Relaxed structures: P63mc CdS(10-10) on R-3m RbLuS2(10-14)

5 cells of CdS(10-10) on 4 of RbLuS2(10-14), with [1-21-3] along [1-210]; the film is strained by +2.9% and −3.0% in the plane and −0.2% along its normal. The learned potential PET-MAD placed the film on the substrate, for up to three pairs of terminations. DFT then relaxed up to 6 Å on each side of the interface, with the rest of the substrate held and the rest of the film rigid, and the same atoms of each slab alone.

The interface (60 Cd, 28 Lu, 28 Rb and 116 S atoms), relaxed in r2SCAN+rVV10:
232
Lattice="-7.8972 0 0 -3.9486 -17.7261 0 0 0 53.76" pbc="T T F"
Rb -7.89 -10.662 6.941
Rb -3.941 -10.662 6.941
Rb -7.89 -1.799 6.941
Rb -3.941 -1.799 6.941
S -9.869 -16.83 6.999
S -5.921 -16.83 6.999
S -5.921 -7.967 6.999
S -1.972 -7.967 6.999
S -9.869 -13.273 7.446
S -5.92 -13.273 7.446
S -5.92 -4.41 7.446
S -1.972 -4.41 7.446
Lu -7.896 -15.149 7.469
Lu -3.948 -15.149 7.469
Lu -7.896 -6.286 7.469
Lu -3.948 -6.286 7.469
S -7.896 -15.069 10.04
S -3.947 -15.069 10.04
S -7.896 -6.205 10.04
S -3.947 -6.205 10.04
Rb -9.868 -17.706 10.131
Rb -5.92 -17.706 10.131
Lu -9.871 -13.195 10.144
Lu -5.923 -13.195 10.144
Rb -5.92 -8.843 10.131
Rb -1.971 -8.843 10.131
Lu -5.923 -4.332 10.144
Lu -1.974 -4.332 10.144
S -7.897 -11.393 10.361
S -3.948 -11.393 10.361
S -7.897 -2.53 10.361
S -3.948 -2.53 10.361
S -9.871 -13.291 12.858
S -5.923 -13.291 12.858
S -5.923 -4.428 12.858
S -1.974 -4.428 12.858
Rb -7.897 -15.9 13.093
Rb -3.949 -15.9 13.093
Lu -7.897 -11.468 13.093
Lu -3.949 -11.468 13.093
Rb -7.897 -7.037 13.093
Rb -3.949 -7.037 13.093
Lu -7.897 -2.605 13.093
Lu -3.949 -2.605 13.093
S -9.871 -9.645 13.329
S -5.923 -9.645 13.329
S -5.923 -0.782 13.329
S -1.974 -0.782 13.329
S -7.897 -11.532 15.79
S -3.949 -11.532 15.79
S -7.897 -2.669 15.79
S -3.949 -2.669 15.79
Rb -9.871 -14.14 16.026
Rb -5.923 -14.14 16.026
Lu -9.871 -9.709 16.026
Lu -5.923 -9.709 16.026
Rb -5.923 -5.277 16.026
Rb -1.974 -5.277 16.026
Lu -5.923 -0.846 16.026
Lu -1.974 -0.846 16.026
S -7.897 -16.749 16.261
S -3.949 -16.749 16.261
S -7.897 -7.886 16.261
S -3.949 -7.886 16.261
S -9.871 -9.773 18.722
S -5.923 -9.773 18.722
S -5.923 -0.91 18.722
S -1.974 -0.91 18.722
Lu -7.897 -16.813 18.958
Lu -3.949 -16.813 18.958
Rb -7.897 -12.381 18.958
Rb -3.949 -12.381 18.958
Lu -7.897 -7.95 18.958
Lu -3.949 -7.95 18.958
Rb -7.897 -3.518 18.958
Rb -3.949 -3.518 18.958
S -9.871 -14.99 19.194
S -5.923 -14.99 19.194
S -5.923 -6.127 19.194
S -1.974 -6.127 19.194
S -3.955 -8.02 21.635
S -7.899 -16.857 21.698
S -3.934 -16.857 21.714
S -7.901 -8.029 21.661
Lu -9.88 -15.076 21.853
Lu -5.89 -15.047 21.924
Rb -9.878 -10.575 21.862
Rb -5.91 -10.569 21.87
Lu -5.944 -6.229 21.857
Lu -1.971 -6.221 21.887
Rb -5.96 -1.739 21.867
S -7.92 -13.232 22.004
S -3.947 -4.35 21.994
Rb -1.934 -1.72 22.047
S -3.901 -13.234 22.141
S -7.918 -4.407 22.075
Lu -7.917 -13.117 24.545
S -5.857 -6.283 24.512
S -2.059 -6.199 24.54
Lu -4.045 -4.392 24.539
S -5.933 -14.898 24.555
Lu -7.848 -4.516 24.737
Lu -3.928 -13.11 24.848
S -9.821 -14.979 24.935
S -9.833 -11.431 24.917
Rb -3.893 -8.811 24.927
S -6.026 -2.699 24.852
S -6.026 -11.321 24.986
Rb -7.945 -8.672 25.121
Rb -4.041 -0.039 25.098
S -2.023 -2.773 25.258
Rb -4.159 -17.52 25.457
Cd -8.912 -14.845 27.482
Cd -6.179 -11.342 27.534
S -7.666 -5.298 27.475
S -6.759 -16.157 27.636
S -4.085 -12.776 27.61
Cd -1.856 -3.821 27.575
S -2.003 -8.923 27.691
S -4.796 -1.906 27.861
Cd -3.985 -7.682 28.356
S -8.16 -12.604 28.578
Cd -6.788 -0.798 28.588
Cd -10.289 -11.205 28.661
S -6.053 -9.001 28.685
Cd -5.863 -4.048 28.676
S -10.748 -16.053 28.762
Cd -5.095 -14.745 28.805
Cd -8.159 -7.439 28.751
S -3.621 -5.291 28.751
S -1.108 -1.796 28.933
Cd -3.218 -0.39 29.081
Cd -7.72 -12.877 31.107
S -3.152 -10.73 31.123
Cd -10.124 -16.355 31.203
S -5.575 -14.242 31.24
Cd -5.317 -9.38 31.169
S -8.726 -7.136 31.206
Cd -2.968 -5.756 31.191
S -6.296 -3.656 31.194
Cd -0.525 -2.32 31.331
S -4.063 -0.008 31.395
S -9.508 -14.237 32.346
S -7.139 -10.692 32.346
S -4.77 -7.146 32.346
S -2.401 -3.601 32.346
S -0.032 -0.056 32.346
Cd -6.128 -16.433 32.364
Cd -3.759 -12.888 32.364
Cd -9.287 -9.343 32.364
Cd -6.918 -5.797 32.364
Cd -4.549 -2.252 32.364
S -6.744 -16.015 34.788
Cd -8.887 -14.657 34.769
S -4.375 -12.47 34.788
Cd -6.518 -11.112 34.769
S -2.006 -8.925 34.788
Cd -4.149 -7.567 34.769
S -7.534 -5.38 34.788
Cd -1.779 -4.022 34.769
S -5.164 -1.835 34.788
Cd -7.308 -0.477 34.769
S -10.693 -16.009 35.933
S -8.323 -12.464 35.933
S -5.954 -8.919 35.933
S -3.585 -5.374 35.933
S -1.216 -1.829 35.933
Cd -4.944 -14.66 35.951
Cd -2.575 -11.115 35.951
Cd -8.103 -7.57 35.951
Cd -5.733 -4.025 35.951
Cd -3.364 -0.48 35.951
Cd -10.072 -16.43 38.356
S -5.559 -14.243 38.374
Cd -7.702 -12.885 38.356
S -3.19 -10.698 38.374
Cd -5.333 -9.34 38.356
S -8.718 -7.152 38.374
Cd -2.964 -5.794 38.356
S -6.349 -3.607 38.374
Cd -0.595 -2.249 38.356
S -3.98 -0.062 38.374
Cd -6.128 -16.433 39.537
S -9.508 -14.237 39.519
Cd -3.759 -12.888 39.537
S -7.139 -10.692 39.519
Cd -9.287 -9.343 39.537
S -4.77 -7.146 39.519
Cd -6.918 -5.797 39.537
S -2.401 -3.601 39.519
Cd -4.549 -2.252 39.537
S -0.032 -0.056 39.519
Cd -8.887 -14.657 41.942
Cd -6.518 -11.112 41.942
Cd -4.149 -7.567 41.942
Cd -1.779 -4.022 41.942
Cd -7.308 -0.477 41.942
S -6.744 -16.015 41.961
S -4.375 -12.47 41.961
S -2.006 -8.925 41.961
S -7.534 -5.38 41.961
S -5.164 -1.835 41.961
Cd -4.898 -14.685 43.047
Cd -2.529 -11.14 43.047
Cd -8.057 -7.595 43.047
Cd -5.688 -4.05 43.047
Cd -3.319 -0.504 43.047
S -10.655 -16.039 43.129
S -8.286 -12.494 43.129
S -5.917 -8.949 43.129
S -3.547 -5.404 43.129
S -1.178 -1.858 43.129
S -5.519 -14.261 45.486
S -3.15 -10.716 45.486
S -8.678 -7.17 45.486
S -6.308 -3.625 45.486
S -3.939 -0.08 45.486
Cd -10.074 -16.439 45.627
Cd -7.705 -12.894 45.627
Cd -5.336 -9.349 45.627
Cd -2.967 -5.804 45.627
Cd -0.597 -2.259 45.627
Cd -5.769 -16.658 46.108
Cd -3.4 -13.113 46.108
Cd -8.928 -9.568 46.108
Cd -6.559 -6.022 46.108
Cd -4.19 -2.477 46.108
S -9.36 -14.351 46.834
S -6.991 -10.805 46.834
S -4.622 -7.26 46.834
S -2.253 -3.715 46.834
S -7.781 -0.17 46.834

The strained slab of P63mc CdS(10-10) alone (60 Cd and 60 S atoms), relaxed in r2SCAN+rVV10:
120
Lattice="-7.8972 0 0 -3.9486 -17.7261 0 0 0 33.6" pbc="T T F"
S -6.612 -16.109 7.119
S -4.244 -12.564 7.12
S -9.772 -9.02 7.12
S -7.402 -5.476 7.12
S -5.034 -1.929 7.12
Cd -8.548 -14.87 7.844
Cd -6.18 -11.325 7.844
Cd -3.81 -7.78 7.845
Cd -1.441 -4.235 7.846
Cd -6.969 -0.689 7.845
Cd -4.957 -14.653 8.326
Cd -2.588 -11.109 8.326
Cd -8.115 -7.564 8.327
Cd -5.748 -4.018 8.326
Cd -3.378 -0.472 8.326
S -10.667 -16.018 8.468
S -8.298 -12.473 8.467
S -5.928 -8.929 8.468
S -3.56 -5.382 8.468
S -1.191 -1.837 8.468
S -5.54 -14.259 10.827
S -3.171 -10.714 10.826
S -8.698 -7.169 10.827
S -6.33 -3.624 10.826
S -3.96 -0.078 10.827
Cd -10.045 -16.442 10.905
Cd -7.675 -12.897 10.905
Cd -5.306 -9.352 10.905
Cd -2.937 -5.807 10.905
Cd -0.568 -2.261 10.905
Cd -6.141 -16.424 12.011
S -9.521 -14.228 11.993
Cd -3.772 -12.879 12.011
S -7.152 -10.682 11.993
Cd -9.3 -9.333 12.011
S -4.783 -7.137 11.993
Cd -6.931 -5.788 12.011
S -2.414 -3.592 11.993
Cd -4.562 -2.243 12.011
S -0.044 -0.047 11.993
S -6.757 -16.006 14.435
Cd -8.9 -14.648 14.416
S -4.388 -12.461 14.435
Cd -6.531 -11.103 14.416
S -2.018 -8.916 14.435
Cd -4.162 -7.558 14.416
S -7.546 -5.371 14.435
Cd -1.792 -4.013 14.416
S -5.177 -1.825 14.435
Cd -7.321 -0.467 14.416
S -10.706 -16 15.58
Cd -4.957 -14.651 15.598
S -8.336 -12.455 15.58
Cd -2.588 -11.106 15.598
S -5.967 -8.91 15.58
Cd -8.116 -7.561 15.598
S -3.598 -5.364 15.58
Cd -5.746 -4.016 15.598
S -1.229 -1.819 15.58
Cd -3.377 -0.47 15.598
Cd -10.085 -16.421 18.003
S -5.572 -14.234 18.021
Cd -7.715 -12.876 18.003
S -3.203 -10.688 18.021
Cd -5.346 -9.33 18.003
S -8.731 -7.143 18.021
Cd -2.977 -5.785 18.003
S -6.362 -3.598 18.021
Cd -0.608 -2.24 18.003
S -3.993 -0.053 18.021
Cd -6.141 -16.424 19.184
S -9.521 -14.228 19.166
Cd -3.772 -12.879 19.184
S -7.152 -10.682 19.166
Cd -9.3 -9.333 19.184
S -4.783 -7.137 19.166
Cd -6.931 -5.788 19.184
S -2.414 -3.592 19.166
Cd -4.562 -2.243 19.184
S -0.044 -0.047 19.166
S -6.757 -16.006 21.607
Cd -8.9 -14.648 21.589
S -4.388 -12.461 21.607
Cd -6.531 -11.103 21.589
S -2.018 -8.916 21.607
Cd -4.162 -7.558 21.589
S -7.546 -5.371 21.607
Cd -1.792 -4.013 21.589
S -5.177 -1.825 21.607
Cd -7.321 -0.467 21.589
Cd -4.911 -14.676 22.694
Cd -2.542 -11.131 22.694
Cd -8.07 -7.585 22.694
Cd -5.701 -4.04 22.694
Cd -3.332 -0.495 22.694
S -10.668 -16.03 22.776
S -8.299 -12.485 22.776
S -5.93 -8.94 22.776
S -3.56 -5.395 22.776
S -1.191 -1.849 22.776
S -5.532 -14.252 25.133
S -3.163 -10.706 25.133
S -8.691 -7.161 25.133
S -6.321 -3.616 25.133
S -3.952 -0.071 25.133
Cd -10.087 -16.43 25.274
Cd -7.718 -12.885 25.274
Cd -5.349 -9.34 25.274
Cd -2.98 -5.795 25.274
Cd -0.61 -2.249 25.274
Cd -5.782 -16.649 25.755
Cd -3.413 -13.104 25.755
Cd -8.941 -9.558 25.755
Cd -6.572 -6.013 25.755
Cd -4.203 -2.468 25.755
S -9.373 -14.341 26.481
S -7.004 -10.796 26.481
S -4.635 -7.251 26.481
S -2.266 -3.706 26.481
S -7.794 -0.161 26.481
